Relaxed structures from a DFT study of the aqueous equilibrium [Cu(H2O)4]⁺ + C3H6NO2⁻ ⇌ [Cu(C3H6NO2)(H2O)] + 3 H2O; ligand, in any protonation state: L-alaninate

They can include metastable forms and fragments. Learned potentials proposed many of the starting structures.

A dissolved species (3 C, 1 Cu, 8 H, 1 N and 3 O atoms, singlet), relaxed in B3LYP-D4 in a continuum of water:
16
pbc="F F F"
Cu 0.674 1.459 0.163
N 0.957 -0.262 -0.749
C -0.254 -1.108 -0.623
C -0.253 -1.826 0.728
C -1.533 -0.25 -0.754
O -1.456 0.976 -0.438
O -2.578 -0.836 -1.124
H 1.129 -0.052 -1.737
H 1.778 -0.784 -0.432
H -0.272 -1.857 -1.43
H 0.645 -2.457 0.823
H -0.258 -1.099 1.557
H -1.139 -2.47 0.82
O 0.806 3.144 1.157
H 1.645 3.626 1.074
H 0.11 3.795 0.965

A dissolved species (3 C, 1 Cu, 10 H, 1 N and 4 O atoms, singlet), relaxed in B3LYP-D4 in a continuum of water:
19
pbc="F F F"
Cu 0.426 1.119 0.947
N 0.954 -0.73 0.573
C 0.035 -1.576 -0.233
C -1.385 -1.493 0.323
C 0.097 -1.231 -1.736
O -0.62 -1.93 -2.493
O 0.872 -0.306 -2.122
H 1.869 -0.707 0.115
H 1.108 -1.2 1.47
H 0.379 -2.623 -0.165
H -1.391 -1.759 1.391
H -2.051 -2.186 -0.209
H -1.784 -0.47 0.217
O 0.565 2.164 -1.127
O -0.068 2.803 1.865
H 0.739 1.292 -1.57
H 1.394 2.661 -1.204
H -0.62 2.723 2.66
H -0.518 3.45 1.297

A dissolved species (3 C, 1 Cu, 8 H, 1 N and 3 O atoms, singlet), relaxed in B3LYP-D4 in a continuum of water:
16
pbc="F F F"
Cu -0.49 0.984 -2.894
N -0.657 -1.391 0.888
C -0.093 -0.032 1.165
C 1.294 -0.161 1.785
C -0.087 0.808 -0.12
O -0.433 0.188 -1.185
O 0.251 1.996 -0.035
H -1.601 -1.337 0.484
H -0.716 -1.947 1.752
H -0.785 0.447 1.873
H 1.245 -0.755 2.71
H 1.993 -0.643 1.083
H 1.676 0.838 2.033
O -0.528 1.75 -4.57
H -0.997 1.169 -5.186
H -0.072 -1.912 0.218

A dissolved species (3 C, 1 Cu, 8 H, 1 N and 3 O atoms, singlet), relaxed in B3LYP-D4 in a continuum of water:
16
pbc="F F F"
Cu -0.398 0.868 1.304
N 0.352 1.085 -0.502
C 0.203 -0.175 -1.268
C 1.333 -1.143 -0.909
C -1.162 -0.835 -0.97
O -1.704 -0.59 0.15
O -1.625 -1.609 -1.843
H 1.328 1.391 -0.524
H -0.181 1.831 -0.96
H 0.241 0.038 -2.348
H 1.239 -2.073 -1.488
H 1.306 -1.393 0.164
H 2.31 -0.69 -1.138
O -0.843 0.89 3.212
H -1.773 0.7 3.422
H -0.627 1.704 3.697

A dissolved species with 12 outer waters (3 C, 1 Cu, 32 H, 1 N and 15 O atoms, singlet), relaxed in B3LYP-D4 in a continuum of water:
52
pbc="F F F"
Cu 1.979 0.882 0.077
N 2.622 0.951 -1.762
C 2.402 -0.329 -2.472
C 3.452 -1.362 -2.055
C 1.001 -0.88 -2.162
O 0.516 -0.634 -1.012
O 0.439 -1.583 -3.035
H 3.608 1.213 -1.838
H 2.088 1.695 -2.24
H 2.464 -0.168 -3.56
H 3.303 -2.304 -2.602
H 3.388 -1.566 -0.974
H 4.461 -0.985 -2.282
O 1.475 0.898 1.938
H 0.478 0.799 2.038
H 1.707 1.716 2.461
O 0.422 -2.616 0.939
H 0.424 -1.946 0.221
H 1.164 -2.345 1.526
O -1.601 2.879 -2.126
H -1.697 2.107 -1.51
H -1.772 3.661 -1.579
O 0.918 2.886 -3.235
H 0.021 2.912 -2.82
H 1.246 3.795 -3.171
O -1.154 0.714 2.17
H -1.369 -0.223 2.429
H -1.457 0.787 1.23
O 2.435 -1.628 2.622
H 2.257 -1.83 3.552
H 2.153 -0.693 2.505
O -1.632 -1.903 2.645
H -2.499 -2.09 2.214
H -0.946 -2.223 2.01
O -1.802 -2.872 -2.255
H -0.983 -2.382 -2.546
H -2.113 -3.343 -3.042
O -1.76 0.713 -0.496
H -0.948 0.2 -0.736
H -2.502 0.095 -0.701
O -4.094 -2.284 1.426
H -4.344 -3.215 1.331
H -3.972 -1.955 0.501
O 1.789 3.077 3.452
H 2.004 3.881 2.955
H 0.814 3.131 3.626
O -0.91 2.867 3.856
H -1.465 3.596 3.541
H -1.101 2.112 3.247
O -3.595 -1.259 -1.069
H -4.335 -1.083 -1.669
H -2.977 -1.865 -1.565

A dissolved species with 12 outer waters (3 C, 1 Cu, 34 H, 1 N and 16 O atoms, singlet), relaxed in B3LYP-D4 in a continuum of water:
55
pbc="F F F"
Cu 0.059 -1.149 1.019
N 0.31 -3.039 0.441
C -0.777 -3.488 -0.456
C -2.049 -3.774 0.345
C -1.057 -2.421 -1.527
O -1.658 -2.778 -2.568
O -0.67 -1.235 -1.283
H 1.2 -3.05 -0.068
H 0.411 -3.71 1.206
H -0.475 -4.405 -0.988
H -1.85 -4.543 1.107
H -2.845 -4.141 -0.318
H -2.402 -2.862 0.853
O 2.081 -0.135 0.261
O -0.545 0.453 2.004
H 2.503 -0.862 -0.247
H 2.705 0.12 0.981
H -0.935 0.323 2.91
H -1.178 1.046 1.506
O -0.007 2.626 5.113
H -0.558 3.423 5.116
H 0.498 2.663 4.262
O -1.385 0.312 4.546
H -2.339 0.437 4.667
H -0.971 1.165 4.832
O 3.568 0.802 2.391
H 2.835 1.441 2.58
H 4.322 1.351 2.129
O 1.302 3.989 0.549
H 0.49 4.51 0.462
H 1.242 3.293 -0.16
O -2.348 1.266 -4.398
H -1.943 0.375 -4.565
H -3.303 1.131 -4.488
O -1.061 -1.128 -4.698
H -1.361 -1.709 -3.954
H -0.164 -0.862 -4.413
O -1.416 1.287 -1.803
H -1.812 1.379 -2.702
H -1.248 0.318 -1.691
O 1.241 1.98 -1.289
H 1.538 1.214 -0.739
H 0.302 1.784 -1.511
O -2.174 2.08 0.652
H -1.863 2.988 0.785
H -1.967 1.869 -0.296
O 2.814 -2.215 -1.421
H 3.732 -2.36 -1.696
H 2.399 -1.703 -2.154
O 1.297 -0.594 -3.101
H 1.566 0.323 -2.923
H 0.582 -0.757 -2.442
O 1.335 2.336 2.737
H 0.708 1.636 2.434
H 1.318 3.004 2.007

A dissolved species with 12 outer waters (3 C, 1 Cu, 36 H, 1 N and 17 O atoms, singlet), relaxed in B3LYP-D4 in a continuum of water:
58
pbc="F F F"
Cu -0.021 0.119 1.128
N 1.924 -0.337 1.144
C 2.797 0.358 0.171
C 4.224 -0.201 0.16
C 2.186 0.283 -1.236
O 2.115 1.34 -1.918
O 1.79 -0.849 -1.651
H 2.253 -0.136 2.097
H 2.02 -1.349 1.023
H 2.825 1.416 0.463
H 4.219 -1.267 -0.115
H 4.672 -0.099 1.16
H 4.854 0.344 -0.56
O -1.766 -0.26 2.216
O -0.976 -0.718 -0.827
O -0.542 2.278 0.704
H -1.498 -0.115 3.149
H -2.002 -1.216 2.12
H -0.148 -0.762 -1.342
H -1.199 -1.662 -0.673
H 0.205 2.782 0.293
H -1.215 2.195 -0.014
O -1.425 -3.129 -3.39
H -0.83 -2.366 -3.613
H -2.315 -2.831 -3.629
O -1.145 -3.503 -0.661
H -0.161 -3.504 -0.564
H -1.306 -3.453 -1.635
O -0.983 3.077 3.266
H -1.887 3.413 3.356
H -0.892 2.829 2.311
O -2.36 -2.886 1.751
H -2.005 -3.129 0.864
H -3.31 -3.069 1.703
O -0.183 1.632 -3.501
H 0.639 1.556 -2.964
H -0.904 1.714 -2.84
O 1.572 -3.224 -0.379
H 1.728 -2.368 -0.855
H 2.162 -3.866 -0.802
O -2.119 1.659 -1.443
H -1.922 0.712 -1.257
H -3.096 1.736 -1.535
O -4.861 1.979 -1.713
H -5.252 1.365 -2.355
H -5.336 1.797 -0.886
O 0.34 -1.108 -3.986
H -0.024 -0.194 -3.978
H 0.963 -1.079 -3.221
O 2.179 0.349 4.116
H 1.216 0.437 4.307
H 2.478 -0.373 4.688
O 1.529 3.586 -0.516
H 1.192 4.244 -1.143
H 1.823 2.821 -1.074
O -0.572 0.703 4.513
H -0.746 1.612 4.151
H -0.903 0.713 5.424
